Relaxed structures: I4/mmm Ba4As2O(101) on Cmcm CsCuO(010)

2 cells of Ba4As2O(101) on 3 of CsCuO(010), with [010] along [001]; the film is strained by +0.2% and −4.3% in the plane and +1.1% along its normal. The learned potential PET-MAD placed the film on the substrate, for up to three pairs of terminations. DFT then relaxed up to 6 Å on each side of the interface, with the rest of the substrate held and the rest of the film rigid, and the same atoms of each slab alone.

The interface (20 As, 40 Ba, 30 Cs, 30 Cu and 40 O atoms), relaxed in r2SCAN+rVV10:
160
Lattice="4.9161 0 0 0 18.0197 0 0 0 64" pbc="T T F"
Cs 3.666 3.019 7.239
Cs 3.666 9.025 7.239
Cs 3.666 15.032 7.239
O 3.687 0.033 7.792
O 3.687 6.04 7.792
O 3.687 12.046 7.792
Cu 0.008 0.011 9.095
Cu 2.452 0.015 9.101
Cu 0.008 6.018 9.095
Cu 2.452 6.021 9.101
Cu 0.008 12.024 9.095
Cu 2.452 12.028 9.101
O 1.228 5.999 10.446
O 1.228 12.006 10.446
O 1.228 18.012 10.446
Cs 1.223 3.006 10.988
Cs 1.223 9.012 10.988
Cs 1.223 15.019 10.988
Cs 3.687 0 12.371
Cs 3.687 6.007 12.371
Cs 3.687 12.013 12.371
O 3.687 3.003 12.865
O 3.687 9.01 12.865
O 3.687 15.016 12.865
Cu 0 3.003 14.209
Cu 2.458 3.003 14.209
Cu 0 9.01 14.209
Cu 2.458 9.01 14.209
Cu 0 15.016 14.209
Cu 2.458 15.016 14.209
O 1.229 3.003 15.554
O 1.229 9.01 15.554
O 1.229 15.016 15.554
Cs 1.229 0 16.047
Cs 1.229 6.007 16.047
Cs 1.229 12.013 16.047
Cs 3.687 3.003 17.48
Cs 3.687 9.01 17.48
Cs 3.687 15.016 17.48
O 3.687 0 17.974
O 3.687 6.007 17.974
O 3.687 12.013 17.974
Cu 0 0 19.318
Cu 2.458 0 19.318
Cu 0 6.007 19.318
Cu 2.458 6.007 19.318
Cu 0 12.013 19.318
Cu 2.458 12.013 19.318
O 1.229 0 20.663
O 1.229 6.007 20.663
O 1.229 12.013 20.663
Cs 1.229 3.003 21.156
Cs 1.229 9.01 21.156
Cs 1.229 15.016 21.156
Cs 3.687 0 22.589
Cs 3.687 6.007 22.589
Cs 3.687 12.013 22.589
O 3.687 3.003 23.082
O 3.687 9.01 23.082
O 3.687 15.016 23.082
Cu 0 3.003 24.427
Cu 2.458 3.003 24.427
Cu 0 9.01 24.427
Cu 2.458 9.01 24.427
Cu 0 15.016 24.427
Cu 2.458 15.016 24.427
O 1.229 3.003 25.771
O 1.229 9.01 25.771
O 1.229 15.016 25.771
Cs 1.229 0 26.265
Cs 1.229 6.007 26.265
Cs 1.229 12.013 26.265
Cs 3.688 8.958 27.561
Cs 3.686 15.172 27.728
Cs 3.689 3.044 27.803
O 3.689 5.934 28.212
O 3.665 12.312 28.404
O 1.235 17.037 29.029
Cu 0.011 6.212 29.515
Cu 2.451 6.212 29.515
Cu 2.442 11.543 29.503
Cu 4.89 11.55 29.505
Cu 0.005 0.126 29.766
Cu 2.465 0.126 29.766
O 3.693 1.281 30.454
O 1.207 10.699 30.532
Cs 1.232 14.569 30.69
O 1.231 6.593 30.818
Cs 1.232 3.444 31.102
Cs 3.688 8.698 31.213
Ba 3.691 1.364 33.089
Ba 1.23 10.774 33.109
Ba 1.233 6.586 33.468
As 3.691 4.434 33.744
As 1.234 13.669 34.044
Ba 3.691 15.839 34.117
As 3.69 9.235 34.756
As 1.233 0.22 34.911
Ba 1.234 3.365 36.069
Ba 3.691 12.284 36.054
Ba 3.691 6.339 36.378
O 3.691 15.566 36.589
O 1.233 6.384 36.712
Ba 1.233 15.285 36.817
Ba 3.691 0.137 37.509
Ba 1.233 8.997 37.476
As 3.693 3.3 38.525
As 1.235 12.31 38.525
Ba 1.231 5.601 39.197
Ba 3.689 14.611 39.197
As 3.689 7.814 39.847
As 1.231 16.824 39.847
Ba 1.236 1.802 40.777
Ba 3.695 10.812 40.777
Ba 3.69 4.727 41.647
Ba 1.232 13.737 41.647
O 1.233 5.123 41.76
O 3.691 14.133 41.76
Ba 1.232 7.702 42.523
Ba 3.69 16.712 42.523
As 3.693 1.831 43.5
As 1.235 10.841 43.5
Ba 1.231 4.133 44.172
Ba 3.689 13.142 44.172
As 3.689 6.345 44.822
As 1.231 15.355 44.822
Ba 1.236 0.334 45.752
Ba 3.695 9.343 45.752
Ba 3.69 3.259 46.622
Ba 1.232 12.268 46.622
O 1.233 3.655 46.734
O 3.691 12.665 46.734
Ba 1.232 6.233 47.498
Ba 3.69 15.243 47.498
As 3.693 0.363 48.474
As 1.235 9.373 48.474
Ba 1.231 2.664 49.146
Ba 3.689 11.674 49.146
As 3.689 4.877 49.796
As 1.231 13.886 49.796
Ba 3.695 7.875 50.726
Ba 1.236 16.885 50.726
Ba 3.69 1.79 51.596
Ba 1.232 10.8 51.596
O 1.233 2.186 51.709
O 3.691 11.196 51.709
Ba 1.231 4.773 52.441
Ba 3.689 13.783 52.441
As 1.231 7.994 53.46
As 3.689 17.004 53.46
Ba 1.233 1.468 54.226
Ba 3.691 10.478 54.226
As 3.689 3.531 54.636
As 1.231 12.541 54.636
Ba 3.689 6.798 55.369
Ba 1.231 15.807 55.369
O 1.231 0.056 56.479
O 3.689 9.066 56.479
Ba 3.689 0.858 56.725
Ba 1.231 9.868 56.725

The strained slab of I4/mmm Ba4As2O(101) alone (20 As, 40 Ba and 10 O atoms), relaxed in r2SCAN+rVV10:
70
Lattice="4.9161 0 0 0 18.0197 0 0 0 38.4" pbc="T T F"
Ba 3.691 1.62 7.388
Ba 1.234 10.63 7.387
Ba 1.236 6.698 8.25
Ba 3.694 15.708 8.25
As 3.694 4.488 8.352
As 1.236 13.498 8.352
As 1.233 0.222 9.059
As 3.692 9.232 9.058
Ba 1.236 3.282 10.352
Ba 3.695 12.291 10.351
O 1.236 6.59 10.828
O 3.694 15.6 10.829
Ba 3.694 6.253 11.044
Ba 1.236 15.262 11.044
Ba 3.694 0.103 11.738
Ba 1.236 9.113 11.738
As 3.698 3.325 12.845
As 1.24 12.335 12.845
Ba 1.236 5.627 13.517
Ba 3.694 14.636 13.517
As 3.694 7.839 14.167
As 1.236 16.849 14.167
Ba 1.241 1.828 15.097
Ba 3.699 10.837 15.097
Ba 3.695 4.753 15.967
Ba 1.237 13.762 15.967
O 1.238 5.149 16.08
O 3.696 14.159 16.08
Ba 1.237 7.727 16.843
Ba 3.695 16.737 16.843
As 3.698 1.857 17.82
As 1.24 10.867 17.82
Ba 1.236 4.158 18.492
Ba 3.694 13.168 18.492
As 3.694 6.371 19.142
As 1.236 15.38 19.142
Ba 1.241 0.359 20.072
Ba 3.699 9.369 20.072
Ba 3.695 3.284 20.942
Ba 1.237 12.294 20.942
O 1.238 3.68 21.054
O 3.696 12.69 21.054
Ba 1.237 6.259 21.818
Ba 3.695 15.268 21.818
As 3.698 0.388 22.795
As 1.24 9.398 22.795
Ba 1.236 2.689 23.466
Ba 3.694 11.699 23.466
As 3.694 4.902 24.116
As 1.236 13.912 24.116
Ba 3.699 7.9 25.047
Ba 1.241 16.91 25.047
Ba 3.695 1.815 25.917
Ba 1.237 10.825 25.917
O 1.238 2.212 26.029
O 3.696 11.221 26.029
Ba 1.236 4.798 26.761
Ba 3.694 13.808 26.761
As 1.236 8.019 27.78
As 3.694 17.029 27.78
Ba 1.238 1.494 28.546
Ba 3.696 10.504 28.546
As 3.694 3.556 28.956
As 1.236 12.566 28.956
Ba 3.694 6.823 29.689
Ba 1.236 15.833 29.689
O 1.236 0.081 30.799
O 3.694 9.091 30.799
Ba 3.694 0.883 31.045
Ba 1.236 9.893 31.045

The interface (20 As, 40 Ba, 30 Cs, 30 Cu and 40 O atoms), relaxed in r2SCAN+rVV10:
160
Lattice="4.9161 0 0 0 18.0197 0 0 0 64" pbc="T T F"
Cs 3.666 3.019 7.308
Cs 3.666 9.025 7.308
Cs 3.666 15.032 7.308
O 3.687 0.033 7.862
O 3.687 6.04 7.862
O 3.687 12.046 7.862
Cu 0.008 0.011 9.165
Cu 2.452 0.015 9.17
Cu 0.008 6.018 9.165
Cu 2.452 6.021 9.17
Cu 0.008 12.024 9.165
Cu 2.452 12.028 9.17
O 1.228 5.999 10.515
O 1.228 12.006 10.515
O 1.228 18.012 10.515
Cs 1.223 3.006 11.058
Cs 1.223 9.012 11.058
Cs 1.223 15.019 11.058
Cs 3.687 0 12.441
Cs 3.687 6.007 12.441
Cs 3.687 12.013 12.441
O 3.687 3.003 12.934
O 3.687 9.01 12.934
O 3.687 15.016 12.934
Cu 0 3.003 14.279
Cu 2.458 3.003 14.279
Cu 0 9.01 14.279
Cu 2.458 9.01 14.279
Cu 0 15.016 14.279
Cu 2.458 15.016 14.279
O 1.229 3.003 15.623
O 1.229 9.01 15.623
O 1.229 15.016 15.623
Cs 1.229 0 16.117
Cs 1.229 6.007 16.117
Cs 1.229 12.013 16.117
Cs 3.687 3.003 17.549
Cs 3.687 9.01 17.549
Cs 3.687 15.016 17.549
O 3.687 0 18.043
O 3.687 6.007 18.043
O 3.687 12.013 18.043
Cu 0 0 19.388
Cu 2.458 0 19.388
Cu 0 6.007 19.388
Cu 2.458 6.007 19.388
Cu 0 12.013 19.388
Cu 2.458 12.013 19.388
O 1.229 0 20.732
O 1.229 6.007 20.732
O 1.229 12.013 20.732
Cs 1.229 3.003 21.226
Cs 1.229 9.01 21.226
Cs 1.229 15.016 21.226
Cs 3.687 0 22.658
Cs 3.687 6.007 22.658
Cs 3.687 12.013 22.658
O 3.687 3.003 23.152
O 3.687 9.01 23.152
O 3.687 15.016 23.152
Cu 0 3.003 24.496
Cu 2.458 3.003 24.496
Cu 0 9.01 24.496
Cu 2.458 9.01 24.496
Cu 0 15.016 24.496
Cu 2.458 15.016 24.496
O 1.229 3.003 25.841
O 1.229 9.01 25.841
O 1.229 15.016 25.841
Cs 1.229 0 26.334
Cs 1.229 6.007 26.334
Cs 1.229 12.013 26.334
Cs 3.596 15.062 27.623
Cs 3.73 9.05 27.731
Cs 3.69 3.004 27.892
O 3.387 5.91 28.332
O 4.175 12.058 28.311
O 3.962 17.966 28.57
Cu 2.153 6.364 29.586
Cu 4.604 6.369 29.587
Cu 2.941 12.101 29.606
Cu 0.472 11.931 29.668
Cu 0.271 0.043 29.92
Cu 2.726 17.872 29.901
Cs 0.846 15.004 30.532
O 0.911 6.971 30.77
O 1.75 12.071 30.949
O 1.502 17.851 31.259
Cs 2.483 9.28 31.593
Cs 3.103 2.131 32.363
Ba 0.718 5.55 32.863
Ba 3.083 13.309 32.911
O 0.72 14.499 33.167
O 3.175 5.984 33.482
Ba 0.835 16.953 33.955
Ba 3.226 8.014 34.934
As 0.709 2.219 35.098
As 3.117 11.204 35.294
Ba 3.174 4.448 35.603
Ba 0.647 13.587 35.587
As 3.151 15.823 36.158
As 0.746 6.814 36.551
Ba 3.201 0.798 37.219
Ba 0.715 9.958 37.51
Ba 3.155 12.872 38.141
Ba 0.719 3.734 38.195
O 3.178 4.181 38.222
O 0.7 13.217 38.28
Ba 3.17 6.73 39.054
Ba 0.712 15.74 39.054
As 0.715 0.86 40.03
As 3.173 9.87 40.03
Ba 3.169 3.161 40.702
Ba 0.711 12.171 40.702
As 0.711 5.374 41.352
As 3.169 14.383 41.352
Ba 0.717 8.372 42.282
Ba 3.175 17.382 42.282
Ba 0.712 2.287 43.152
Ba 3.17 11.297 43.152
O 3.171 2.683 43.265
O 0.713 11.693 43.265
Ba 3.17 5.262 44.028
Ba 0.712 14.271 44.028
As 3.173 8.401 45.005
As 0.715 17.411 45.005
Ba 3.169 1.692 45.677
Ba 0.711 10.702 45.677
As 0.711 3.905 46.327
As 3.169 12.915 46.327
Ba 0.717 6.903 47.257
Ba 3.175 15.913 47.257
Ba 0.712 0.818 48.127
Ba 3.17 9.828 48.127
O 3.171 1.214 48.24
O 0.713 10.224 48.24
Ba 3.17 3.793 49.003
Ba 0.712 12.803 49.003
As 3.173 6.932 49.98
As 0.715 15.942 49.98
Ba 3.169 0.224 50.652
Ba 0.711 9.233 50.652
As 0.711 2.436 51.302
As 3.169 11.446 51.302
Ba 0.711 5.529 52.268
Ba 3.169 14.539 52.268
Ba 3.169 8.359 53.147
Ba 0.712 17.369 53.147
O 0.713 8.732 53.376
O 3.171 17.742 53.376
Ba 3.166 2.404 53.764
Ba 0.708 11.414 53.764
As 3.16 5.602 54.964
As 0.702 14.611 54.964
As 0.712 1.351 55.824
As 3.17 10.361 55.824
Ba 0.717 8.293 55.972
Ba 3.175 17.303 55.972
Ba 0.699 4.24 56.682
Ba 3.157 13.25 56.682

The strained slab of I4/mmm Ba4As2O(101) alone (20 As, 40 Ba and 10 O atoms), relaxed in r2SCAN+rVV10:
70
Lattice="4.9161 0 0 0 18.0197 0 0 0 38.4" pbc="T T F"
Ba 0.711 4.894 7.439
Ba 3.169 13.903 7.439
O 3.168 5.706 7.601
O 0.71 14.715 7.6
Ba 3.168 8.023 8.66
Ba 0.71 17.033 8.657
As 0.713 2.241 9.597
As 3.172 11.251 9.597
Ba 3.171 4.449 9.962
Ba 0.713 13.459 9.961
As 0.711 6.818 10.527
As 3.169 15.828 10.524
Ba 3.171 0.856 11.636
Ba 0.713 9.866 11.638
Ba 0.713 3.827 12.534
Ba 3.171 12.837 12.533
O 3.171 4.288 12.57
O 0.713 13.298 12.57
Ba 3.173 6.792 13.357
Ba 0.715 15.802 13.357
As 0.718 0.922 14.334
As 3.176 9.932 14.334
Ba 3.172 3.223 15.006
Ba 0.714 12.233 15.006
As 0.714 5.436 15.656
As 3.172 14.446 15.656
Ba 0.719 8.434 16.586
Ba 3.177 17.444 16.586
Ba 0.715 2.349 17.456
Ba 3.173 11.359 17.456
O 3.174 2.745 17.569
O 0.716 11.755 17.569
Ba 3.173 5.324 18.332
Ba 0.715 14.334 18.332
As 3.176 8.463 19.309
As 0.718 17.473 19.309
Ba 3.172 1.754 19.981
Ba 0.714 10.764 19.981
As 0.714 3.967 20.631
As 3.172 12.977 20.631
Ba 0.719 6.965 21.561
Ba 3.177 15.975 21.561
Ba 0.715 0.88 22.431
Ba 3.173 9.89 22.431
O 3.174 1.277 22.543
O 0.716 10.286 22.543
Ba 3.173 3.855 23.307
Ba 0.715 12.865 23.307
As 3.176 6.995 24.284
As 0.718 16.004 24.284
Ba 3.172 0.286 24.955
Ba 0.714 9.296 24.955
As 0.714 2.498 25.605
As 3.172 11.508 25.605
Ba 0.714 5.592 26.572
Ba 3.171 14.601 26.572
Ba 3.172 8.421 27.451
Ba 0.714 17.431 27.451
O 0.715 8.795 27.68
O 3.173 17.805 27.68
Ba 3.169 2.466 28.067
Ba 0.711 11.476 28.067
As 3.163 5.664 29.267
As 0.705 14.674 29.267
As 0.715 1.413 30.128
As 3.173 10.423 30.128
Ba 0.72 8.355 30.275
Ba 3.178 17.365 30.275
Ba 0.702 4.302 30.986
Ba 3.16 13.312 30.986
